Relaxed structures: CrTi on amorphous ZrO2

The learned potential PET-MAD made the oxide and the electrode by melting and quenching. DFT then relaxed the atoms toward forces of 0.1 eV/Å.

A periodic stack of oxide and electrode (Cr41O84Ti41Zr42), relaxed in r2SCAN:
208
Lattice="10.5 0 0 0 10.5 0 0 0 25.1154" pbc="T T T"
Zr 1.743 2.875 0.102
Zr 9.408 0.754 0.241
Zr 1.751 8.465 0.204
Zr 9.56 5.869 0.544
Zr 7.199 3.222 0.578
O 3.05 4.403 0.724
O 3.476 6.933 0.925
O 5.615 9.97 0.94
O 3.065 1.528 1.052
O 0.454 4.291 1.118
O 0.747 6.887 1.058
O 6.115 7.391 1.206
O 0.476 1.733 1.499
O 5.74 4.732 1.589
O 2.872 9.469 1.569
O 8.361 9.813 1.591
O 5.823 2.121 1.724
O 8.379 1.87 1.818
O 8.406 4.612 1.777
O 8.791 7.12 2.005
Zr 2.067 5.576 2.124
Zr 4.467 8.327 2.159
Zr 6.85 0.429 2.505
Zr 2.028 0.667 2.614
Zr 7.08 6.185 2.728
Zr 10.06 3.074 2.898
O 0.566 9.623 2.956
Zr 5.189 3.456 3.187
Zr 9.271 8.693 3.235
O 2.737 7.312 3.4
O 3.537 4.799 3.458
O 0.822 4.611 3.604
O 5.39 7.207 3.647
O 5.377 9.754 3.588
O 3.601 2.204 3.674
O 1.031 2.008 3.993
O 6.556 4.681 4.13
O 6.136 1.748 4.17
O 7.912 10.044 4.184
O 2.902 10.209 4.175
O 7.848 7.434 4.274
O 0.016 7.397 4.455
O 8.98 2.363 4.563
Zr 1.639 8.649 4.799
Zr 4.395 0.783 5.003
Zr 2.408 3.587 5.039
Zr 3.961 6.389 4.981
Zr 6.444 8.619 5.072
O 0.495 10.085 5.63
Zr 7.485 1.508 5.839
O 2.148 5.695 5.802
Zr 0.016 1.585 5.88
O 4.304 4.47 5.85
Zr 0.072 5.904 5.916
O 3.352 8.17 5.91
O 0.551 3.661 6.072
O 5.787 6.89 6.127
O 3.079 1.709 6.183
O 5.961 10.434 6.229
Zr 6.438 4.856 6.428
O 8.574 5.331 6.475
O 6.104 2.803 6.62
O 8.917 0.375 6.722
Cr 2.254 7.198 7.329
Cr 10.426 9.662 7.407
Ti 3.27 4.891 7.573
Ti 8.288 6.971 7.758
Cr 1.14 3.353 7.898
Ti 4.94 7.43 7.891
Ti 3.166 1.148 8.083
Ti 8.953 4.14 8.135
Cr 0.179 7.748 8.315
Ti 6.036 10.085 8.336
Ti 9.028 1.273 8.508
Ti 5.799 2.873 8.568
Cr 0.975 1.271 8.667
Cr 1.945 9.284 9.082
Ti 0.849 5.347 9.245
Cr 6.843 5.305 9.345
Cr 2.77 7.267 9.414
Ti 8.511 9.092 9.519
Ti 2.959 3.257 9.837
Cr 6.525 7.505 9.771
Cr 7.125 1.285 9.935
Cr 8.815 5.904 9.921
Ti 4.532 5.488 10.001
Cr 4.085 9.355 10.017
Cr 0.138 10.14 10.089
Cr 4.736 1.084 10.362
Ti 0.116 2.791 10.401
Ti 8.064 3.426 10.934
Ti 0.074 7.751 10.916
Ti 2.235 0.857 11.027
Cr 5.482 3.385 11.109
Cr 8.761 0.549 11.346
Ti 6.324 9.664 11.258
Ti 2.178 6.239 11.762
Cr 2.327 8.901 11.756
Ti 4.814 7.591 11.938
Ti 6.973 5.687 11.997
Ti 2.04 3.486 12.385
Ti 10.122 4.953 12.386
Ti 6.558 1.598 12.555
Cr 4.119 2.193 12.591
Ti 8.166 8.18 12.633
Ti 0.112 10.117 12.725
Cr 4.063 10.104 12.735
Cr 10.072 2.245 12.76
Ti 4.272 4.993 12.774
Cr 0.546 7.558 13.317
Cr 8.086 10.325 13.69
Cr 2.426 1.086 13.799
Cr 8.199 4.512 13.894
Cr 3.22 7.7 13.923
Cr 5.845 9.252 14.035
Cr 6.099 6.643 14.1
Cr 1.622 5.266 14.178
Ti 6.076 3.856 14.315
Cr 9.036 6.629 14.34
Ti 8.52 2.183 14.564
Cr 0.912 2.781 14.605
Cr 1.772 9.489 14.623
Ti 5.389 1.069 14.93
Cr 0.111 0.626 15.039
Ti 3.51 3.157 15.02
Cr 9.596 8.975 14.964
Cr 3.639 5.806 15.097
Cr 1.035 7.215 15.304
Cr 7.506 8.397 15.482
Cr 3.831 9.779 15.518
Ti 9.91 4.659 15.684
Cr 5.345 7.628 15.832
Cr 7.371 5.904 16.033
Ti 8.122 0.502 16.457
Ti 1.814 4.298 16.691
Ti 3.021 7.739 16.673
Ti 2.564 1.035 16.791
Ti 7.597 3.658 16.827
Ti 5.08 5.053 16.848
Ti 10.345 2.006 17.055
Ti 9.562 7.153 17.112
Ti 0.524 9.647 17.205
Ti 5.708 9.737 17.355
Cr 7.139 7.419 17.839
Cr 8.259 9.223 17.997
O 7.03 0.595 18.126
O 3 7.5 18.569
O 1.702 4.443 18.736
O 8.095 3.758 18.793
Zr 10.021 4.598 18.803
O 4.691 5.261 18.839
O 3.088 0.925 18.907
O 10.2 6.587 18.871
O 10.211 2.365 19.044
O 1.018 9.563 19.111
O 4.979 9.919 19.258
Zr 1.763 2.371 19.424
Zr 8.218 1.685 19.453
Zr 6.513 4.924 19.576
O 7.126 6.878 19.645
Zr 2.999 9.266 19.564
Zr 2.936 5.824 19.668
O 8.536 9.456 19.989
Zr 10.248 8.232 20.068
Zr 4.931 1.42 20.193
O 3.54 3.116 20.222
O 6.395 2.824 20.271
Zr 6.341 8.71 20.317
O 1.591 7.324 20.729
O 4.454 7.941 20.87
O 6.672 0.275 20.959
O 0.193 4.409 21.059
O 8.983 1.599 21.511
O 1.413 1.915 21.509
O 2.921 9.995 21.501
O 2.797 5.304 21.601
O 6.214 5.345 21.615
O 9.6 6.916 21.633
O 10.421 9.672 21.945
O 4.753 1.988 22.095
O 8.202 4.072 22.136
Zr 8.423 10.188 22.053
Zr 3.029 3.311 22.227
Zr 0.929 6.011 22.281
O 7.271 8.305 22.276
Zr 9.96 3.154 22.588
Zr 6.244 3.482 22.591
Zr 7.995 6.19 22.669
Zr 1.428 0.246 22.813
Zr 3.844 8.392 22.757
O 1.398 3.996 23.417
O 4.43 4.286 23.437
O 2.105 7.375 23.526
O 5.275 9.775 23.48
O 9.818 5.371 23.663
O 2.9 1.85 23.751
O 0.32 1.626 23.932
O 5.182 7.229 23.858
O 2.856 9.783 24.052
O 8.078 10.256 24.064
O 6.012 2.153 24.297
O 6.802 4.778 24.287
O 8.695 2.602 24.467
O 8.169 7.147 24.493
Zr 4.511 0.826 24.649
Zr 6.712 8.634 24.595
O 0.329 9.753 24.899
Zr 4.78 5.543 25.006

A periodic stack of oxide and electrode (Cr41O84Ti41Zr42), relaxed in r2SCAN:
208
Lattice="10.5 0 0 0 10.5 0 0 0 25.4743" pbc="T T T"
O 9.959 8.318 -0.001
Zr 5.982 8.058 0.064
Zr 7.076 1.702 0.33
Zr 3.513 10.197 0.273
Zr 3.29 3.275 0.547
O 0.319 5.169 0.455
O 5.25 0.677 1.105
O 5.661 6.286 1.103
O 1.417 2.612 1.187
O 6.895 3.601 1.208
Zr 9.968 6.676 1.245
O 4.244 8.46 1.172
O 7.365 8.682 1.373
O 1.829 10.242 1.447
O 9.45 2.807 1.538
O 3.196 5.02 1.645
O 1.448 7.411 1.847
O 10.023 10.478 2.082
O 7.485 1.222 2.283
Zr 3.518 6.959 2.3
O 3.955 2.638 2.407
O 8.783 5.446 2.519
Zr 0.42 1.901 2.824
Zr 8.143 9.746 2.791
Zr 7.992 3.499 2.953
O 9.639 7.933 3.035
Zr 5.359 1.136 3.123
Zr 1.032 9.041 3.059
O 3.112 8.569 3.561
Zr 3.339 4.287 3.666
O 4.657 5.982 3.841
O 6.447 10.116 3.923
O 6.289 2.71 3.987
O 1.728 2.973 4.081
O 2.053 5.74 4.105
O 1.16 0.405 4.2
O 9.51 2.74 4.153
Zr 8.601 6.473 4.282
O 7.11 7.725 4.532
O 3.99 0.588 4.631
O 7.525 4.733 4.731
O 9.062 9.94 4.733
O 1.144 8.442 5.143
O 4.034 3.376 5.446
Zr 3.437 9.168 5.456
Zr 2.566 1.789 5.559
O 9.98 5.772 5.57
Zr 5.589 6.776 5.583
Zr 7.341 9.811 5.853
Zr 6.382 3.232 5.959
Zr 10.057 3.682 6.041
Zr 1.449 6.506 5.964
Zr 0.169 10.106 6.092
O 3.51 7.088 6.185
O 5.397 8.875 6.175
O 6.74 1.206 6.339
O 0.533 1.835 6.446
O 2.312 10.439 6.556
O 1.515 4.344 6.736
O 5.561 5.004 6.75
O 8.236 3.202 7.034
Ti 3.594 4.236 7.289
O 8.969 10.368 7.405
Cr 9.156 6.528 7.513
Ti 7.781 1.357 8.117
Ti 5.739 8.693 8.141
Ti 1.09 2.677 8.289
Ti 6.533 5.91 8.321
Ti 3.306 7.162 8.277
Cr 8.332 8.515 8.285
Cr 0.977 5.292 8.484
Ti 2.588 10.097 8.495
Cr 3.814 2.364 8.825
Ti 0.543 7.802 8.774
Ti 8.83 3.924 8.886
Ti 10.192 10.482 9.032
Cr 8.971 6.243 9.699
Ti 5.071 0.842 9.886
Cr 5.603 3.647 9.858
Ti 3.027 4.437 9.926
Cr 7.497 10.407 10.071
Cr 2.002 1.416 10.155
Cr 4.864 6.364 10.25
Cr 7.07 7.801 10.164
Cr 9.665 2.027 10.3
Cr 7.366 2.255 10.525
Cr 0.682 4.263 10.506
Ti 4.514 8.842 10.586
Cr 1.675 8.932 10.633
Cr 2.475 6.744 10.687
Cr 7.016 5.02 10.875
Ti 9.294 8.639 10.954
Cr 0.314 6.404 11.209
Cr 0.102 0.05 11.589
Ti 3.853 2.707 11.794
Ti 9.223 4.055 11.92
Cr 1.047 2.215 12.017
Cr 4.756 5.163 12.085
Ti 6.547 10.254 12.074
Ti 2.802 10.463 12.13
Cr 8.837 6.644 12.232
Ti 6.368 7.281 12.4
Ti 8.839 1.352 12.763
Ti 6.441 2.837 12.843
Ti 2.077 4.914 12.774
Ti 0.944 8.172 12.943
Ti 3.642 7.586 13.02
Ti 8.846 9.136 13.744
Cr 0.65 0.258 13.796
Ti 4.712 0.824 13.823
Ti 7.362 5.223 13.813
Cr 2.484 1.944 13.986
Ti 0.306 3.078 14.272
Ti 10.245 6.042 14.352
Ti 4.285 3.926 14.479
Ti 5.799 8.772 14.595
Cr 7.244 0.517 14.656
Cr 5.094 6.465 14.782
Cr 2.824 9.689 14.789
Cr 2.252 6.486 14.969
Cr 7.93 7.252 14.982
Ti 8.277 3.057 15.068
Cr 9.447 0.714 15.431
Ti 0.512 8.623 15.792
Cr 1.27 0.93 15.905
Cr 5.935 1.974 15.873
Cr 3.48 1.584 16.051
Cr 6.361 4.485 16.129
Cr 3.71 7.911 16.073
Cr 5.17 10.285 16.349
Ti 2.23 3.959 16.407
Cr 6.306 6.755 16.51
Ti 8.862 5.58 16.712
Ti 7.832 9.092 16.738
Cr 1.27 6.332 16.753
Ti 10.393 2.827 17.021
Cr 4.766 3.244 17.221
Ti 7.922 1.468 17.343
Cr 2.79 9.772 17.256
Ti 4.23 5.785 17.542
Ti 10.327 0.042 17.851
Cr 4.823 0.855 18.019
Cr 2.189 1.718 17.991
O 2.287 5.21 18.213
Ti 4.9 8.459 18.488
O 6.962 8.381 18.589
O 8.568 5.841 18.712
O 0.946 3.111 18.949
O 4.86 4.128 18.93
Zr 7.016 4.143 18.884
Zr 0.04 5.02 19.064
O 3.044 9.098 19.063
O 7.584 2.048 19.229
O 4.158 6.811 19.343
Zr 2.138 7.26 19.333
O 0.895 0.478 19.522
O 3.346 1.919 19.599
Zr 7.398 10.243 19.614
O 5.25 10.347 19.684
Zr 9.714 2.127 19.793
Zr 2.995 3.888 19.95
Zr 7.707 7.079 20.206
O 8.839 8.777 20.371
Zr 3.204 0.101 20.477
O 9.198 4.061 20.485
O 6.673 5.335 20.592
O 1.561 5.5 20.612
O 1.241 8.341 20.894
Zr 10.362 9.951 21.06
O 6.152 7.818 21.407
O 7.325 0.016 21.706
O 9.823 1.415 21.711
O 1.881 3.208 21.71
O 4.337 4.213 21.682
O 3.892 9.099 21.821
O 1.752 0.094 22.029
O 7.316 2.615 21.983
O 8.624 6.467 22.042
O 4.135 1.348 22.194
Zr 5.198 6.076 22.153
Zr 8.417 4.346 22.348
O 3.167 6.553 22.643
Zr 5.751 9.575 22.617
Zr 1.562 5.143 22.733
Zr 5.497 2.764 22.837
Zr 2.156 8.387 22.777
Zr 2.133 1.798 23.123
O 6.54 4.724 23.136
O 9.747 9.618 23.113
Zr 8.445 1.011 23.177
O 0.657 6.992 23.246
O 10.214 4.37 23.27
Zr 9.045 7.685 23.661
O 7.224 8.659 23.832
O 6.388 1.076 23.899
O 5.454 6.625 24.089
O 0.403 1.487 24.284
O 2.083 3.794 24.279
O 8.368 2.953 24.376
O 4.754 9.352 24.36
O 1.924 9.487 24.482
O 3.235 1.503 24.842
O 5.081 3.466 24.815
O 8.261 6.284 25.093
O 8.631 0.476 25.224
Zr 10.399 3.372 25.239
Zr 6.503 5.078 25.267
Zr 0.139 10.221 25.446

A periodic stack of oxide and electrode (Cr41O84Ti41Zr42), relaxed in r2SCAN:
208
Lattice="10.5 0 0 0 10.5 0 0 0 25.5116" pbc="T T T"
O 8.493 4.638 0.076
Zr 6.402 6.237 0.068
O 0.285 0.878 0.159
Zr 1.507 5.61 0.228
Zr 3.558 8.569 0.222
Zr 7.521 2.711 0.311
Zr 1.738 2.332 0.531
O 5.729 1.771 0.73
O 8.188 0.806 0.865
O 4.683 6.84 0.89
O 6.173 4.363 1.048
O 2.273 7.233 1.414
O 6.559 9.181 1.386
O 7.825 6.754 1.509
O 10.484 6.145 1.565
O 3.398 1.391 1.661
Zr 4.476 3.551 1.742
O 2.046 4.198 1.683
O 9.272 9.088 1.758
Zr 9.85 0.641 2.09
Zr 5.391 0.252 2.172
O 8.629 2.976 2.194
Zr 8.824 5.1 2.166
O 3.896 9.215 2.321
O 0.939 1.894 2.477
Zr 0.546 7.819 2.636
O 1.013 9.809 2.734
Zr 3.934 7.045 2.986
Zr 7.581 8.295 2.974
O 5.492 2.442 3.081
O 3.956 4.997 3.181
Zr 2.437 0.699 3.327
O 5.987 7.02 3.267
O 6.882 10.244 3.526
O 10.281 4.356 3.722
Zr 1.799 4.474 3.87
O 7.586 4.827 3.897
O 1.908 6.771 3.93
O 9.495 7.449 3.877
O 9.29 1 4.098
O 4.339 0.541 4.245
O 2.838 2.743 4.218
Zr 8.699 3.032 4.38
Zr 4.906 2.661 4.973
Zr 6.29 6.136 5.093
O 4.299 7.028 5.076
O 7.347 8.206 5.095
O 7.012 2.114 5.237
O 1.957 10.474 5.244
Zr 7.515 0.103 5.418
O 1.958 4.88 5.923
O 9.899 2.636 6.037
O 5.372 4.425 5.965
Zr 0.306 0.76 6.117
Zr 9.144 7.68 6.057
O 9.37 9.816 6.163
Zr 3.82 10.357 6.249
O 7.994 5.96 6.282
Zr 2.59 6.868 6.292
O 5.833 10.119 6.371
O 4.081 1.849 6.731
O 0.632 7.515 6.673
O 3.547 8.546 7.251
Ti 1.664 4.407 7.799
Ti 9.604 2.596 7.999
Ti 5.041 4.462 7.961
Ti 8.188 5.561 8.137
Cr 6.63 10.174 8.109
Cr 8.814 10.206 8.115
Cr 2.55 1.756 8.339
Cr 4.806 7.249 8.334
Cr 4.614 1.489 8.62
Ti 0.156 7.145 8.591
Cr 3.355 6.074 9.012
Ti 3.239 9.502 8.954
Cr 7.194 1.567 9.099
Ti 0.561 0.238 9.311
Ti 7.672 8.097 9.274
Cr 10.021 4.476 9.411
Cr 3.256 3.412 9.786
Cr 1.047 2.813 10.104
Cr 5.544 2.978 10.163
Cr 7.888 3.834 10.275
Ti 6.237 5.791 10.255
Cr 8.43 10.259 10.339
Cr 9.17 2.055 10.354
Ti 5.707 10.358 10.404
Cr 9.036 6.363 10.516
Ti 1.479 5.752 10.705
Cr 10.051 8.75 10.717
Ti 4.414 7.781 10.76
Cr 1.874 8.54 10.837
Ti 2.747 0.822 10.882
Ti 3.938 4.992 11.603
Cr 10.177 4.358 11.788
Ti 7.307 1.414 12.072
Ti 7.002 8.198 12.097
Ti 0.078 1.265 12.177
Cr 2.035 3.333 12.18
Cr 7.908 5.752 12.293
Ti 4.612 2.124 12.396
Cr 6.193 4.065 12.405
Cr 10.232 7.086 12.387
Cr 1.426 9.452 12.707
Ti 4.199 9.691 12.746
Cr 8.45 3.419 12.943
Cr 5.1 6.409 12.953
Cr 2.777 7.426 13.055
Ti 9.282 9.479 13.147
Cr 1.6 5.444 13.317
Cr 2.533 1.232 13.477
Cr 0.525 3.019 13.969
Cr 9.599 5.398 13.956
Cr 8.773 1.233 14.363
Ti 3.699 3.96 14.361
Cr 8.254 7.595 14.4
Ti 6.771 10.285 14.438
Ti 6.905 5.399 14.605
Ti 6.363 2.655 14.7
Ti 0.581 7.617 14.762
Ti 5.448 7.967 14.786
Ti 0.781 0.08 14.883
Cr 4.158 1.164 14.854
Cr 3.15 6.664 15.084
Cr 8.782 3.732 15.34
Ti 3.021 9.281 15.318
Cr 0.815 4.662 15.373
Cr 10.076 1.926 15.886
Ti 9.096 9.357 16.036
Ti 2.132 2.259 16.167
Cr 4.893 5.283 16.251
Cr 5.362 0.244 16.393
Cr 7.073 7.345 16.359
Ti 9.306 6.182 16.452
Ti 7.751 1.481 16.859
Ti 2.543 5.081 17.001
Ti 4.621 2.794 17.085
Ti 7.118 4.314 17.06
Ti 4.402 7.718 17.373
Ti 10.343 3.556 17.505
Ti 1.522 8.317 17.474
Cr 6.57 9.349 17.511
Ti 3.468 10.497 17.872
Ti 0.731 0.528 17.957
O 7.884 0.144 18.334
O 7.213 2.871 18.471
Ti 2.28 2.866 18.856
O 2.53 4.945 19.063
O 4.325 2.741 19.163
Zr 4.645 5.085 19.186
O 4.71 7.063 19.18
Zr 6.124 1.214 19.323
O 1.164 7.733 19.325
O 7.4 8.23 19.417
O 10.485 3.541 19.493
Zr 0.721 5.801 19.718
O 4.205 0.123 19.835
O 0.082 10.459 19.773
Zr 8.319 3.763 20.014
O 9.203 5.708 20.035
Zr 5.376 8.834 19.979
Zr 8.629 9.853 20.115
Zr 2.026 9.498 20.347
O 6.554 5.055 20.416
O 8.685 1.767 20.554
O 2.22 3.018 20.947
Zr 0.383 1.824 20.965
Zr 7.706 6.826 20.971
O 6.842 10.375 20.981
O 3.628 8.485 21.127
Zr 3.786 1.64 21.242
O 5.911 2.313 21.174
O 9.139 8.319 21.35
O 4.07 5.327 21.623
O 1.407 5.833 21.67
O 1.914 0.551 21.82
O 6.123 7.837 21.784
O 7.949 3.713 22.135
O 1.331 8.464 22.319
O 0.173 3.457 22.354
Zr 5.731 4.128 22.385
Zr 3.142 6.997 22.384
O 9.831 0.655 22.488
Zr 7.852 1.577 22.591
O 4.617 0.392 22.724
O 8.685 6.151 22.673
Zr 2.105 4.113 22.799
O 3.917 3.035 22.852
Zr 10.167 7.577 23.028
Zr 5.716 9.214 23.252
Zr 9.361 4.41 23.688
O 6.148 5.376 23.803
O 4.201 7.952 23.839
Zr 0.933 10.46 23.849
O 7.259 10.496 23.83
O 6.282 2.584 23.861
O 2.671 5.753 24.039
O 8.785 2.469 24.23
O 2.408 1.298 24.349
O 0.052 6.095 24.348
O 9.731 9.026 24.292
Zr 4.519 1.599 24.501
O 6.91 8.02 24.554
O 0.981 3.784 24.744
O 1.858 9.051 24.926
O 4.735 10.139 25.248
O 3.647 3.267 25.426
Zr 8.071 9.449 25.46

A periodic stack of oxide and electrode (Cr41O84Ti41Zr42), relaxed in r2SCAN:
208
Lattice="10.5 0 0 0 10.5 0 0 0 25.2754" pbc="T T T"
O 3.917 2.418 0.152
Zr 3.767 7.384 0.157
Zr 6.419 5.202 0.349
Zr 7.765 9.389 0.332
O 7.974 2.898 0.541
O 2.023 0.312 0.671
O 0.638 2.962 0.756
O 4.622 9.159 0.751
O 9.281 8.352 0.896
O 1.947 8.124 1.116
O 10.105 5.569 1.347
O 4.835 6.052 1.301
O 10.171 0.407 1.621
Zr 6.307 1.959 1.57
O 2.458 4.423 1.673
O 6.869 8.041 1.651
O 5.614 3.779 1.755
Zr 1.343 6.321 1.916
O 7.677 5.376 2.031
O 7.377 0.075 2.096
O 4.722 0.837 2.224
Zr 1.294 9.684 2.331
Zr 8.639 7.194 2.455
Zr 5.606 9.349 2.709
Zr 1.252 3.123 2.851
O 3.133 6.664 2.865
Zr 4.239 4.868 2.961
O 0.175 7.628 3.064
O 9.676 2.827 3.211
Zr 9.053 0.891 3.301
O 3.181 9.461 3.426
O 7.209 2.133 3.517
O 1.703 1.193 3.568
O 3.332 3.096 3.591
Zr 7.874 4.208 3.723
O 1.082 4.911 3.757
Zr 3.809 1.162 4.119
O 5.466 7.836 4.052
O 8.247 8.397 4.1
O 0.089 9.912 4.106
O 5.952 4.696 4.155
O 8.791 5.789 4.473
O 5.641 10.448 4.495
Zr 3.398 7.716 4.57
O 3.707 5.54 5.016
Zr 10.072 7.988 5.191
O 1.595 7.35 5.299
O 9.051 1.064 5.364
O 4.939 2.34 5.546
Zr 6.846 1.403 5.622
Zr 0.872 0.787 5.704
Zr 1.724 5.044 5.71
O 0.969 2.893 5.828
O 3.035 0.449 5.94
Zr 6.497 8.245 5.865
O 7.468 3.564 6.059
Zr 5.204 4.463 6.131
O 4.292 8.096 6.388
O 10.478 5.98 6.525
O 6.416 6.149 6.492
O 7.291 10.065 6.507
O 8.466 7.688 6.618
O 0.04 9.481 6.63
Zr 8.448 5.49 6.748
O 3.152 3.784 6.859
Ti 3.909 1.932 7.332
Ti 8.973 0.316 7.438
Ti 3.742 9.667 7.418
Ti 1.056 3.052 7.829
Ti 7.671 2.867 8.021
Cr 3.977 7.102 8.102
Cr 6.173 10.289 8.125
Ti 1.012 9.079 8.35
Ti 0.521 6.099 8.43
Ti 3.296 4.784 8.508
Cr 5.925 5.97 8.475
Ti 8.409 8.063 8.569
Cr 1.484 0.886 9.024
Cr 5.566 1.703 9.122
Cr 5.799 3.982 9.445
Cr 9.435 3.81 9.539
Cr 9.912 1.772 9.569
Cr 7.85 10.33 9.575
Ti 8.191 5.781 9.832
Ti 5.625 8.1 9.758
Cr 2.614 7.373 9.854
Ti 3.662 10.241 10.024
Ti 3.179 2.496 10.085
Cr 10.044 9.768 10.131
Ti 1.213 4.388 10.405
Cr 10.424 7.335 10.432
Ti 7.571 2.006 10.617
Ti 4.072 5.356 10.922
Cr 1.618 9.337 11.16
Ti 8.042 8.28 11.283
Cr 1.288 1.092 11.36
Ti 6.131 10.393 11.506
Cr 6.162 6.254 11.636
Cr 3.854 8.3 11.739
Ti 5.081 2.361 11.944
Cr 10.383 2.679 11.92
Ti 7.747 3.986 11.909
Cr 1.841 6.633 12.049
Ti 9.12 0.35 12.198
Ti 10.143 5.242 12.539
Ti 10.403 8.276 12.649
Ti 3.516 0.268 12.839
Ti 2.541 3.664 12.789
Cr 7.84 6.228 12.773
Cr 5.843 8.351 12.802
Cr 3.817 6.483 13.222
Cr 7.187 1.859 13.395
Ti 5.466 4.333 13.512
Cr 7.754 9.251 13.76
Ti 0.764 0.811 13.939
Cr 9.285 2.701 13.989
Ti 2.172 8.644 14.086
Cr 5.922 0.215 14.195
Cr 0.874 3.698 14.401
Cr 1.435 6.168 14.384
Cr 7.856 4.531 14.69
Ti 6.147 6.581 14.72
Ti 9.159 6.99 14.75
Cr 4.688 2.154 14.774
Cr 4.681 8.819 14.809
Cr 3.389 4.146 15.165
Cr 10.419 8.948 15.219
Cr 3.588 6.485 15.275
Ti 8.536 0.425 15.43
Cr 3.438 0.275 15.491
Cr 2.214 2.104 15.61
Cr 6.7 2.546 15.558
Cr 9.812 4.701 15.735
Cr 6.88 8.606 15.844
Cr 9.899 2.333 16.021
Cr 5.412 4.685 16.259
Ti 0.808 0.096 16.687
Ti 0.67 6.86 16.742
Ti 3.107 8.504 16.799
Ti 7.825 5.929 16.919
Ti 5.752 10.448 17.065
Ti 1.25 3.757 17.178
Cr 5.498 7.552 17.204
Ti 8.984 8.652 17.165
Ti 4.416 2.685 17.259
Ti 3.194 5.69 17.529
Ti 7.819 3.015 17.665
O 2.114 7.532 18.259
O 4.349 9.052 18.27
Zr 3.067 0.244 18.681
O 7.923 4.933 18.679
O 0.955 10.39 18.658
Zr 5.814 5.089 18.985
O 6.181 0.132 19.111
O 0.898 3.505 19.072
O 9.074 9.084 19.057
O 3.936 1.993 19.243
Zr 9.911 4.962 19.213
O 6.013 7.183 19.181
O 8.215 2.095 19.353
O 3.697 5.68 19.448
Zr 0.549 8.102 19.578
Zr 2.889 3.781 19.726
Zr 9.717 0.631 19.771
Zr 7.098 8.932 19.814
Zr 6.274 1.926 20.044
Zr 3.93 7.718 19.962
O 10.075 6.574 20.441
O 2.967 9.678 20.448
O 5.101 3.76 20.489
O 0.339 1.646 21.015
O 2.079 7.458 21.15
O 5.422 8.707 21.144
O 0.181 9.486 21.099
O 8.191 10.485 21.125
O 9.404 4.287 21.239
O 1.819 4.519 21.387
O 7.966 7.843 21.492
O 4.413 6.298 21.832
O 6.565 2.41 22.083
O 6.96 5.621 22.062
Zr 0.383 3.23 22.182
Zr 9.074 6.039 22.332
Zr 2.137 9.412 22.333
Zr 5.425 4.34 22.434
Zr 6.156 7.488 22.562
Zr 9.219 9.339 22.633
Zr 2.512 6.058 22.705
O 10.079 7.6 23.052
O 3.466 0.101 23.281
O 3.572 4.308 23.281
O 3.041 7.96 23.538
O 0.606 10.15 23.51
O 0.205 4.934 23.56
O 1.525 2.341 23.734
O 9.43 2.624 23.696
O 7.275 8.717 23.778
Zr 7.452 2.025 23.861
O 6.16 3.693 24.227
O 8.788 0.271 24.321
O 5.444 6.548 24.281
O 8.197 5.545 24.427
Zr 0.265 1.064 24.904
O 2.387 5.869 24.918
O 6.198 0.851 25.035
Zr 2.52 3.679 24.967
Zr 3.911 0.453 25.137
Zr 9.555 4.291 25.195
